Relaxed surfaces of PtO (P42/mmc)

Miller indices refer to the conventional cell with roughly a = 3.2 Å, c = 5.4 Å. A slab's termination, or an adsorbate's site, needn't be the most stable one. Unless it was free, the lattice is the bulk crystal's, which may come from another functional.

A (001) slab (12 O and 12 Pt atoms), relaxed in r2SCAN:
24
Lattice="3.1249 0 0 0 6.2497 0 0 0 30.0476" pbc="T T F"
Pt 0 1.562 8.237
O 0 3.484 8.432
O 0 5.891 8.432
Pt 1.562 3.373 9.717
Pt 1.562 6.001 9.717
O 0 3.164 11.072
O 0 6.21 11.072
Pt 0 1.562 12.356
Pt 0 4.687 12.411
O 0 0.019 13.706
O 0 3.106 13.706
Pt 1.562 0 15.024
Pt 1.562 3.125 15.024
O 0 3.143 16.341
O 0 6.231 16.341
Pt 0 1.562 17.636
Pt 0 4.687 17.691
O 0 0.04 18.976
O 0 3.085 18.976
Pt 1.562 0.248 20.33
Pt 1.562 2.876 20.33
O 0 0.359 21.616
O 0 2.766 21.616
Pt 0 4.687 21.811
